Relaxed surfaces of Mg3Sb2 (I41/acd)

Miller indices refer to the conventional cell with roughly a = 13.3 Å, c = 26.6 Å. A slab's termination, or an adsorbate's site, needn't be the most stable one. Unless it was free, the lattice is the bulk crystal's, which may come from another functional.

A (112) slab (96 Mg and 64 Sb atoms), relaxed in r2SCAN:
160
Lattice="16.2411 0 0 0 18.8722 0 0 0 28.1159" pbc="T T F"
Mg 0.007 0.109 7.648
Mg 4.151 2.474 7.559
Mg 12.134 7.2 7.625
Mg 4.013 11.672 7.625
Mg 12.272 16.398 7.559
Mg 8.127 18.763 7.648
Mg 12.368 2.333 7.721
Mg 4.248 16.539 7.721
Sb 9.591 2.233 7.879
Sb 1.47 16.639 7.879
Mg 16.161 4.65 8.002
Mg 8.04 14.222 8.002
Sb 5.433 0.122 8.179
Sb 13.433 4.812 8.234
Sb 9.482 7.114 8.219
Sb 1.362 11.758 8.219
Sb 5.312 14.061 8.234
Sb 13.554 18.75 8.179
Sb 1.462 2.37 8.27
Sb 5.514 4.685 8.291
Sb 5.311 9.373 8.339
Sb 13.432 9.499 8.339
Sb 13.635 14.187 8.291
Sb 9.583 16.502 8.27
Sb 1.295 6.976 8.443
Sb 9.416 11.896 8.443
Mg 6.791 7.091 8.941
Mg 14.911 11.781 8.941
Mg 10.512 4.666 9.202
Mg 2.615 9.334 9.212
Mg 10.735 9.539 9.212
Mg 2.392 14.206 9.202
Mg 7.134 2.618 9.319
Mg 2.896 4.9 9.336
Mg 14.926 7.369 9.329
Mg 6.805 11.503 9.329
Mg 11.017 13.973 9.336
Mg 15.254 16.254 9.319
Mg 10.763 0.11 9.393
Mg 2.642 18.763 9.393
Mg 5.478 0.061 11.089
Mg 9.509 7.168 11.093
Mg 1.389 11.704 11.093
Mg 13.599 18.812 11.089
Mg 1.254 2.454 11.228
Mg 5.398 4.701 11.203
Mg 13.643 4.672 11.156
Mg 5.522 14.2 11.156
Mg 13.519 14.171 11.203
Mg 9.374 16.418 11.228
Mg 5.391 9.323 11.272
Mg 13.511 9.549 11.272
Mg 1.31 7.003 11.406
Mg 9.431 11.87 11.406
Sb 10.871 4.694 12.022
Sb 6.854 6.953 11.981
Sb 14.974 11.919 11.981
Sb 2.751 14.178 12.022
Sb 14.812 2.236 12.148
Sb 6.811 2.346 12.136
Sb 14.932 16.526 12.136
Sb 6.692 16.636 12.148
Sb 2.77 0.118 12.168
Sb 2.726 4.637 12.213
Sb 14.804 7.079 12.177
Sb 2.699 9.418 12.155
Sb 10.819 9.454 12.155
Sb 6.684 11.794 12.177
Sb 10.846 14.235 12.213
Sb 10.891 18.755 12.168
Mg 11.982 2.329 13.132
Mg 8.258 4.612 13.082
Mg 12.098 7.025 13.137
Mg 3.977 11.847 13.137
Mg 0.138 14.26 13.082
Mg 3.862 16.544 13.132
Mg 8.23 0.148 13.182
Mg 0.11 18.724 13.182
Mg 4.167 2.324 13.321
Mg 12.288 16.548 13.321
Mg 6.591 7.112 14.795
Mg 14.712 11.76 14.795
Mg 2.528 9.288 14.934
Mg 10.649 9.584 14.934
Mg 14.902 2.411 14.979
Mg 2.501 4.824 15.034
Mg 15.017 7.108 14.984
Mg 6.897 11.765 14.984
Mg 10.621 14.048 15.034
Mg 6.782 16.461 14.979
Sb 12.195 2.357 15.939
Sb 8.033 4.799 15.903
Sb 7.988 9.318 15.948
Sb 16.109 9.554 15.948
Sb 16.153 14.073 15.903
Sb 4.075 16.515 15.939
Sb 8.06 0.018 15.961
Sb 3.948 7.09 15.98
Sb 12.188 7.2 15.968
Sb 4.067 11.672 15.968
Sb 12.068 11.782 15.98
Sb 16.181 18.854 15.961
Sb 3.905 2.483 16.135
Sb 16.128 4.742 16.094
Sb 8.008 14.131 16.094
Sb 12.026 16.389 16.135
Mg 9.449 2.434 16.709
Mg 1.328 16.439 16.709
Mg 5.368 0.113 16.843
Mg 13.489 18.759 16.843
Mg 5.36 4.735 16.913
Mg 9.505 6.982 16.888
Mg 1.384 11.89 16.888
Mg 13.481 14.138 16.913
Mg 1.249 2.268 17.023
Mg 13.357 4.764 16.96
Mg 5.28 9.375 17.027
Mg 13.401 9.497 17.027
Mg 5.236 14.108 16.96
Mg 9.37 16.604 17.023
Mg 16.237 9.327 18.722
Mg 8.116 9.546 18.722
Mg 12.074 2.067 18.787
Mg 7.863 4.536 18.78
Mg 3.625 6.818 18.797
Mg 11.745 12.054 18.797
Mg 15.983 14.336 18.78
Mg 3.954 16.805 18.787
Mg 8.144 0.103 18.904
Mg 0.247 4.77 18.914
Mg 8.367 14.102 18.914
Mg 0.024 18.77 18.904
Mg 3.968 2.345 19.175
Mg 12.088 16.528 19.175
Sb 9.464 2.46 19.673
Sb 1.343 16.412 19.673
Sb 5.447 0.063 19.777
Sb 5.244 4.751 19.825
Sb 9.297 7.066 19.846
Sb 1.176 11.806 19.846
Sb 13.365 14.121 19.825
Sb 13.568 18.809 19.777
Sb 1.276 2.322 19.897
Sb 13.567 4.625 19.882
Sb 5.326 9.314 19.937
Sb 13.446 9.558 19.937
Sb 5.447 14.248 19.882
Sb 9.397 16.55 19.897
Mg 10.839 4.786 20.114
Mg 2.719 14.087 20.114
Sb 1.168 7.203 20.237
Sb 9.288 11.669 20.237
Mg 14.631 7.103 20.395
Mg 6.511 11.769 20.395
Mg 14.866 2.236 20.491
Mg 10.752 9.327 20.468
Mg 2.631 9.545 20.468
Mg 6.745 16.636 20.491
Mg 6.608 6.962 20.557
Mg 14.728 11.91 20.557

A (112) slab (96 Mg and 64 Sb atoms), relaxed in r2SCAN:
160
Lattice="16.2411 0 0 0 18.8722 0 0 0 27.8844" pbc="T T F"
Mg 5.247 0.189 7.352
Mg 13.367 18.683 7.352
Mg 9.561 7.121 7.467
Mg 1.441 11.752 7.467
Mg 5.283 4.725 7.625
Mg 13.403 14.147 7.625
Mg 1.159 2.427 7.733
Mg 13.687 4.671 7.707
Mg 5.567 14.201 7.707
Mg 9.279 16.446 7.733
Sb 10.912 4.721 7.924
Mg 5.59 9.269 7.897
Mg 13.71 9.603 7.897
Sb 2.792 14.151 7.924
Sb 6.906 6.869 7.978
Sb 15.026 12.003 7.978
Sb 2.609 0.107 8.09
Sb 14.677 2.116 8.124
Sb 6.65 2.39 8.142
Sb 10.964 9.401 8.095
Sb 2.843 9.471 8.095
Sb 14.771 16.482 8.142
Sb 6.556 16.756 8.124
Sb 10.73 18.765 8.09
Sb 2.627 4.646 8.227
Mg 1.392 7.118 8.191
Sb 14.876 7.104 8.163
Sb 6.755 11.768 8.163
Mg 9.513 11.754 8.191
Sb 10.748 14.226 8.227
Mg 11.756 2.3 9.181
Mg 8.318 4.503 9.155
Mg 0.198 14.369 9.155
Mg 3.636 16.572 9.181
Mg 8.17 0.329 9.266
Mg 12.137 6.95 9.279
Mg 4.016 11.922 9.279
Mg 0.049 18.543 9.266
Mg 4.058 2.239 9.455
Mg 12.178 16.633 9.455
Mg 6.718 7.096 10.823
Mg 14.838 11.776 10.823
Mg 2.632 9.345 10.949
Mg 10.753 9.527 10.949
Mg 14.822 2.37 10.977
Mg 15.03 7.131 11.02
Mg 6.909 11.742 11.02
Mg 6.702 16.502 10.977
Mg 2.528 4.85 11.066
Mg 10.648 14.022 11.066
Sb 12.15 2.343 11.997
Sb 16.106 4.667 12.044
Sb 8.104 4.803 12.007
Sb 4.048 7.076 11.975
Sb 8.078 9.317 11.979
Sb 16.199 9.555 11.979
Sb 12.168 11.796 11.975
Sb 16.224 14.069 12.007
Sb 7.985 14.205 12.044
Sb 4.029 16.529 11.997
Sb 7.991 0.009 12.073
Sb 12.244 7.209 12.052
Sb 4.123 11.663 12.052
Sb 16.112 18.863 12.073
Sb 3.903 2.506 12.246
Sb 12.024 16.367 12.246
Mg 9.408 2.409 12.724
Mg 1.287 16.464 12.724
Mg 5.271 0.11 12.852
Mg 5.423 4.739 12.947
Mg 13.543 14.134 12.947
Mg 13.392 18.762 12.852
Mg 1.234 2.287 12.999
Mg 13.343 4.775 12.988
Mg 9.587 7.005 13.027
Mg 1.466 11.867 13.027
Mg 5.223 14.098 12.988
Mg 9.354 16.586 12.999
Mg 5.364 9.378 13.061
Mg 13.485 9.494 13.061
Mg 8.032 9.378 14.823
Mg 16.153 9.494 14.823
Mg 12.163 2.287 14.886
Mg 7.974 4.739 14.937
Mg 0.053 4.775 14.897
Mg 3.81 7.005 14.858
Mg 11.931 11.867 14.858
Mg 8.174 14.098 14.897
Mg 16.095 14.134 14.937
Mg 4.043 16.586 14.886
Mg 8.125 0.11 15.032
Mg 0.005 18.762 15.032
Mg 3.989 2.409 15.161
Mg 12.11 16.464 15.161
Sb 9.494 2.506 15.639
Sb 1.373 16.367 15.639
Sb 5.406 0.009 15.811
Sb 13.532 4.667 15.841
Sb 1.153 7.209 15.833
Sb 9.274 11.663 15.833
Sb 5.412 14.205 15.841
Sb 13.526 18.863 15.811
Sb 1.247 2.343 15.887
Sb 5.293 4.803 15.877
Sb 9.349 7.076 15.91
Sb 5.318 9.317 15.906
Sb 13.439 9.555 15.906
Sb 1.229 11.796 15.91
Sb 13.413 14.069 15.877
Sb 9.368 16.529 15.887
Mg 10.869 4.85 16.818
Mg 2.749 14.022 16.818
Mg 14.815 2.37 16.907
Mg 14.608 7.131 16.864
Mg 10.765 9.345 16.935
Mg 2.644 9.527 16.935
Mg 6.488 11.742 16.864
Mg 6.695 16.502 16.907
Mg 6.679 7.096 17.061
Mg 14.8 11.776 17.061
Mg 9.339 2.239 18.429
Mg 1.218 16.633 18.429
Mg 5.227 0.329 18.618
Mg 1.26 6.95 18.605
Mg 9.38 11.922 18.605
Mg 13.348 18.543 18.618
Mg 1.64 2.3 18.703
Mg 5.078 4.503 18.73
Mg 13.199 14.369 18.73
Mg 9.761 16.572 18.703
Sb 6.747 2.39 19.742
Sb 10.769 4.646 19.657
Mg 12.005 7.118 19.693
Sb 14.762 7.104 19.722
Mg 3.884 11.754 19.693
Sb 6.642 11.768 19.722
Sb 2.649 14.226 19.657
Sb 14.867 16.482 19.742
Sb 10.788 0.107 19.795
Sb 14.961 2.116 19.76
Sb 2.433 9.401 19.789
Sb 10.553 9.471 19.789
Sb 6.841 16.756 19.76
Sb 2.667 18.765 19.795
Sb 6.491 6.869 19.907
Sb 14.612 12.003 19.907
Sb 2.484 4.721 19.96
Mg 7.807 9.269 19.987
Mg 15.928 9.603 19.987
Sb 10.605 14.151 19.96
Mg 12.238 2.427 20.151
Mg 15.951 4.671 20.177
Mg 7.83 14.201 20.177
Mg 4.118 16.446 20.151
Mg 8.114 4.725 20.259
Mg 16.235 14.147 20.259
Mg 3.835 7.121 20.418
Mg 11.956 11.752 20.418
Mg 8.15 0.189 20.532
Mg 0.03 18.683 20.532

A (110) slab (96 Mg and 64 Sb atoms), relaxed in r2SCAN:
160
Lattice="16.2411 0 0 -5.2763 15.3601 0 0 0 33.5219" pbc="T T F"
Sb 8.212 5.869 7.228
Sb 10.873 9.491 7.228
Sb 5.342 1.882 7.291
Sb -2.498 13.478 7.291
Mg 10.833 6.745 7.489
Mg 8.252 8.615 7.489
Mg 2.763 0.915 7.594
Mg 5.821 4.55 7.559
Mg -2.977 10.81 7.559
Mg 0.081 14.445 7.594
Sb 4.066 5.948 9.272
Sb -1.222 9.412 9.272
Mg 6.9 0.988 9.608
Sb 1.26 1.911 9.636
Mg 9.38 4.775 9.626
Sb 12.257 5.709 9.622
Sb 6.829 9.651 9.622
Mg 9.706 10.585 9.626
Sb 1.584 13.449 9.636
Mg -4.056 14.372 9.608
Mg 3.919 3.034 9.74
Mg -1.075 12.326 9.74
Sb 9.542 2.002 9.798
Mg 6.787 6.667 9.763
Mg 12.298 8.693 9.763
Sb 9.544 13.358 9.798
Mg -1.401 6.705 9.889
Mg 4.245 8.655 9.889
Mg 12.086 3.012 10.164
Mg 6.999 12.348 10.164
Mg -0.073 3.003 11.829
Mg 2.917 12.357 11.829
Mg 2.676 0.882 11.923
Sb 5.416 1.981 11.933
Mg 2.909 6.466 11.864
Mg -0.064 8.894 11.864
Sb -2.572 13.379 11.933
Mg 0.168 14.478 11.923
Sb 0.153 5.847 12.012
Sb 2.692 9.513 12.012
Mg 10.737 0.889 12.098
Sb 8.228 5.85 12.062
Mg 10.96 6.595 12.134
Mg 8.126 8.765 12.134
Sb 10.857 9.51 12.062
Mg 8.348 14.471 12.098
Sb 13.543 1.917 12.213
Mg 8.087 2.976 12.172
Mg 10.998 12.384 12.172
Sb 5.542 13.443 12.213
Sb 1.468 2.022 14.213
Sb 1.376 13.339 14.213
Mg 4.302 2.898 14.329
Mg -1.232 6.753 14.323
Mg 4.077 8.607 14.323
Mg -1.458 12.462 14.329
Mg 12.109 3.045 14.39
Sb 4.109 5.74 14.388
Sb -1.264 9.62 14.388
Mg 6.977 12.315 14.39
Mg 15.114 0.952 14.534
Sb 9.468 1.92 14.453
Mg 1.396 4.795 14.47
Sb 12.354 5.882 14.506
Mg 6.834 6.499 14.453
Mg 12.251 8.862 14.453
Sb 6.732 9.478 14.506
Mg 1.448 10.565 14.47
Sb 9.618 13.44 14.453
Mg 3.971 14.409 14.534
Mg 7.964 2.918 16.623
Mg 11.122 12.442 16.623
Mg 2.544 1.008 16.655
Sb 13.554 1.925 16.688
Mg 10.851 6.679 16.737
Mg 8.234 8.681 16.737
Sb 5.531 13.435 16.688
Mg 0.3 14.352 16.655
Mg 10.872 1.001 16.785
Sb 5.367 1.823 16.768
Sb 8.169 5.755 16.834
Sb 0.116 5.857 16.754
Sb 2.729 9.503 16.754
Sb 10.916 9.605 16.834
Sb -2.523 13.537 16.768
Mg 8.213 14.359 16.785
Mg 13.76 4.762 16.899
Mg 2.938 6.672 16.867
Mg -0.094 8.688 16.867
Mg 5.325 10.598 16.899
Sb 9.37 1.798 19.016
Mg 6.609 6.729 18.988
Mg 12.476 8.632 18.988
Sb 9.715 13.562 19.016
Mg 14.889 1.182 19.069
Sb 1.374 1.94 19.134
Mg 4.086 2.885 19.052
Mg 9.615 4.635 19.132
Sb 12.256 5.76 19.069
Sb 6.829 9.6 19.069
Mg 9.471 10.725 19.132
Mg -1.242 12.475 19.052
Sb 1.47 13.42 19.134
Mg 4.196 14.179 19.069
Mg 6.715 0.927 19.199
Mg 1.18 4.782 19.193
Mg 1.664 10.578 19.193
Mg -3.871 14.433 19.199
Sb 4.015 5.658 19.309
Sb -1.17 9.702 19.309
Mg 13.636 4.704 21.35
Sb 8.18 5.763 21.309
Sb 10.905 9.597 21.309
Mg 5.449 10.657 21.35
Mg 10.764 1.085 21.387
Mg 10.986 6.791 21.424
Mg 8.099 8.569 21.424
Mg 8.322 14.275 21.387
Sb 5.33 1.833 21.51
Sb 13.495 1.83 21.46
Sb -2.486 13.527 21.51
Sb 5.59 13.53 21.46
Sb 0.067 5.699 21.589
Mg 2.806 6.798 21.599
Mg 0.038 8.562 21.599
Sb 2.778 9.661 21.589
Mg 2.574 1.214 21.658
Mg 5.555 4.677 21.692
Mg -2.711 10.683 21.692
Mg 0.27 14.146 21.658
Mg 9.637 4.668 23.357
Mg 9.448 10.692 23.357
Mg 6.883 0.975 23.633
Mg -4.039 14.386 23.633
Sb 12.182 5.678 23.724
Sb 6.903 9.682 23.724
Mg 14.936 1.013 23.759
Mg 1.563 4.646 23.782
Mg 1.281 10.714 23.782
Mg 4.149 14.347 23.759
Sb 9.467 1.971 23.9
Mg 12.344 2.905 23.895
Sb 4.222 5.769 23.886
Mg -1.418 6.692 23.914
Mg 4.262 8.668 23.914
Sb -1.378 9.591 23.886
Mg 6.741 12.455 23.895
Sb 9.619 13.389 23.9
Sb 1.417 1.732 24.25
Sb 1.428 13.628 24.25
Mg 2.719 6.765 25.928
Mg 0.125 8.595 25.928
Mg 10.89 0.935 26.032
Mg -0.339 3.13 25.962
Mg 3.183 12.23 25.962
Mg 8.195 14.425 26.032
Sb 0.14 5.798 26.23
Sb 2.704 9.562 26.23
Sb 13.511 1.811 26.294
Sb 5.574 13.549 26.294

A (114) slab (96 Mg and 64 Sb atoms), relaxed in r2SCAN with the first 60 atoms held:
160
Lattice="18.8722 0 0 9.4361 23.0411 0 0 0 25.5266" pbc="T T F"
Mg 9.33 10.499 11.244
Sb 4.703 1.975 11.345
Mg 14.26 10.393 11.318
Mg 14.319 16.162 11.325
Mg 18.707 16.262 11.255
Sb 14.257 1.879 11.412
Sb 18.77 1.888 11.425
Sb 9.451 1.984 11.357
Mg 14.175 4.714 11.429
Mg 18.851 4.815 11.358
Mg 4.697 10.599 11.391
Sb 18.975 13.424 11.395
Sb 23.488 13.433 11.408
Mg 4.612 4.919 11.502
Mg 18.893 10.498 11.462
Sb 9.421 13.328 11.462
Sb 14.169 13.337 11.475
Mg 13.989 22.191 11.495
Mg 9.542 4.814 11.576
Mg 9.601 22.091 11.565
Mg 7.016 14.415 12.548
Mg 16.577 20.121 12.573
Mg 2.298 2.625 12.738
Mg 7.015 2.849 12.734
Sb 11.95 5.851 12.675
Mg 21.295 8.427 12.695
Sb 21.077 17.371 12.675
Sb 7.077 5.725 12.764
Sb 16.513 5.725 12.764
Mg 11.733 8.633 12.768
Mg 11.733 14.335 12.759
Mg 21.295 14.542 12.831
Sb 7.077 17.244 12.762
Sb 16.513 17.244 12.762
Mg 25.888 20.119 12.792
Mg 21.17 20.344 12.789
Sb 21.077 5.597 12.852
Sb 11.95 17.118 12.852
Mg 16.577 2.847 12.953
Mg 7.016 8.553 12.978
Mg 13.989 0.778 14.031
Mg 9.601 0.877 13.961
Mg 23.484 18.05 14.025
Mg 9.542 18.155 13.951
Sb 4.615 9.535 14.119
Sb 18.975 9.544 14.132
Sb 9.421 9.641 14.064
Sb 14.169 9.632 14.051
Mg 23.569 12.37 14.135
Mg 18.893 12.471 14.064
Mg 14.175 18.255 14.098
Sb 14.257 21.089 14.115
Sb 18.77 21.08 14.102
Mg 14.319 6.806 14.202
Mg 14.26 12.575 14.209
Mg 18.851 18.154 14.169
Sb 9.451 20.984 14.169
Sb 23.575 20.993 14.182
Mg 18.707 6.706 14.272
Mg 9.33 12.47 14.282
Sb 2.323 2.162 7.126
Sb 7.166 1.906 7.154
Sb 16.425 1.91 7.174
Sb 11.847 2.006 7.282
Mg 7.198 4.602 7.649
Mg 16.415 4.631 7.616
Mg 21.237 22.452 7.603
Mg 2.336 4.748 8.019
Mg 4.786 2.64 8.357
Mg 18.767 2.646 8.4
Mg 9.517 2.848 8.484
Sb 23.615 17.416 8.537
Mg 14.141 2.872 8.552
Sb 9.609 17.269 8.568
Sb 18.795 17.297 8.629
Sb 4.841 5.743 8.746
Sb 18.72 5.84 8.689
Sb 14.046 17.176 8.683
Sb 9.473 5.708 8.795
Sb 14.182 5.784 8.766
Mg 18.92 8.537 8.924
Mg 14.069 19.936 8.881
Mg 9.53 19.993 8.936
Mg 4.697 8.411 9.106
Mg 18.751 20.002 9.3
Mg 23.662 20.053 9.411
Mg 11.812 6.89 9.645
Mg 2.318 1.068 9.663
Mg 21.183 18.084 9.741
Mg 26.076 18.054 9.711
Mg 16.363 0.896 9.794
Mg 7.268 0.967 9.785
Sb 16.668 9.842 9.821
Mg 16.4 18.061 9.77
Sb 21.236 9.7 9.946
Sb 11.806 21.271 9.917
Mg 7.297 6.804 10.035
Sb 16.319 21.18 9.964
Sb 21.186 21.216 10.036
Mg 11.853 1.184 10.117
Mg 16.29 6.969 10.116
Sb 11.816 9.665 10.051
Mg 21.232 12.504 10.109
Mg 11.847 18.144 10.096
Sb 26.126 21.106 10.123
Sb 6.942 9.574 10.197
Mg 11.812 12.362 10.252
Mg 16.548 12.552 10.349
Mg 9.584 16.185 11.086
Mg 23.569 16.368 11.055
Mg 9.584 6.783 14.441
Mg 4.696 6.601 14.471
Mg 16.548 10.416 15.177
Mg 11.812 10.607 15.275
Sb 6.942 13.394 15.33
Sb 7.254 1.862 15.404
Mg 11.847 4.825 15.431
Mg 21.232 10.465 15.418
Mg 16.29 15.999 15.411
Mg 11.853 21.784 15.409
Sb 2.314 1.753 15.491
Sb 11.816 13.303 15.476
Mg 7.297 16.164 15.492
Sb 11.806 1.698 15.609
Sb 16.319 1.789 15.563
Sb 21.236 13.269 15.581
Sb 16.668 13.126 15.706
Mg 26.14 22.001 15.742
Mg 16.363 22.073 15.733
Mg 2.311 4.885 15.785
Mg 7.203 4.914 15.816
Mg 16.4 4.908 15.756
Mg 11.812 16.079 15.882
Mg 21.19 21.901 15.864
Mg 4.79 2.915 16.116
Mg 18.751 2.966 16.227
Mg 23.569 14.558 16.421
Mg 9.53 2.975 16.59
Mg 14.069 3.032 16.646
Mg 18.92 14.432 16.602
Sb 9.473 17.261 16.732
Sb 14.046 5.792 16.844
Sb 18.72 17.128 16.838
Sb 14.182 17.184 16.76
Sb 23.713 17.226 16.781
Sb 18.795 5.671 16.897
Sb 4.742 5.552 16.99
Sb 9.609 5.699 16.958
Mg 9.517 20.12 17.043
Mg 14.141 20.097 16.975
Mg 18.767 20.322 17.127
Mg 23.658 20.328 17.169
Mg 21.208 18.221 17.508
Mg 2.365 0.517 17.924
Mg 16.415 18.338 17.911
Mg 26.07 18.366 17.878
Sb 11.847 20.962 18.244
Sb 21.195 20.806 18.401
Sb 16.425 21.058 18.352
Sb 26.038 21.062 18.373

A (101) slab (48 Mg and 32 Sb atoms), relaxed in r2SCAN with the first 44 atoms held:
80
Lattice="13.3446 0 0 -6.6723 14.8072 0 0 0 29.1074" pbc="T T F"
Sb 3.336 5.899 11.575
Sb 10.008 5.901 11.576
Sb 0.219 13.304 11.575
Sb 6.891 13.304 11.575
Mg 4.931 3.614 12.111
Mg 8.399 3.642 12.336
Mg -4.845 10.913 12.32
Mg 5.034 11.272 12.283
Mg -1.548 3.801 12.418
Mg 1.639 11.032 12.363
Sb 10.091 1.468 13.006
Sb 6.61 8.881 12.987
Sb 3.419 1.412 13.117
Sb 0.062 8.806 13.135
Mg -1.638 13.941 13.631
Mg 8.414 6.827 13.733
Mg 1.548 6.47 13.765
Mg 4.946 6.629 13.844
Mg -5.033 14.019 13.871
Mg 1.828 14.125 13.941
Sb 6.672 4.495 14.359
Sb -3.336 11.799 14.553
Sb 3.336 11.802 14.554
Sb 0 4.298 14.749
Mg -1.828 9.476 15.166
Mg 5.033 9.582 15.237
Mg 1.727 2.165 15.263
Mg 5.125 2.324 15.343
Mg 11.603 1.967 15.375
Mg 1.638 9.66 15.477
Sb 3.253 7.382 15.991
Sb -0.062 14.795 15.972
Sb 9.925 7.326 16.102
Sb -6.61 14.72 16.12
Mg 8.22 4.993 16.69
Mg -1.639 12.569 16.744
Mg -1.727 5.152 16.771
Mg -5.034 12.329 16.824
Mg 4.845 12.688 16.788
Mg 1.742 5.18 16.996
Sb 3.336 2.895 17.533
Sb 10.008 2.892 17.531
Sb -0.219 10.297 17.532
Sb 6.454 10.297 17.532
Sb 9.851 4.364 6.951
Mg 8.33 2.232 7.959
Mg 11.39 2.301 8.012
Sb 3.274 14.791 8.455
Sb 0.021 7.396 8.611
Mg -1.771 5.301 8.957
Mg 8.534 4.94 9.355
Mg 2.085 12.657 9.632
Mg 1.31 5.239 9.776
Sb -0.094 2.859 10.036
Sb 6.643 3.036 10.036
Sb 3.453 10.353 10.106
Mg 1.673 8.271 10.691
Mg 11.578 0.432 10.805
Mg 8.265 0.808 10.79
Mg -1.31 7.657 11.033
Mg 4.848 8.182 10.966
Mg 1.512 0.924 11.159
Mg 5.16 7.87 17.948
Mg 1.825 0.612 18.142
Mg 7.982 1.137 18.074
Mg -1.593 7.986 18.317
Mg 8.439 8.362 18.302
Mg 4.999 0.523 18.417
Sb -3.453 13.248 19.002
Sb 0.029 5.758 19.071
Sb 6.766 5.935 19.071
Mg 5.362 3.555 19.331
Mg -2.085 10.944 19.475
Mg 11.483 3.854 19.752
Mg 8.443 3.492 20.15
Sb 6.651 1.398 20.497
Sb -3.274 8.81 20.652
Mg 8.626 6.493 21.095
Mg -1.658 6.562 21.148
Sb 10.166 4.43 22.157
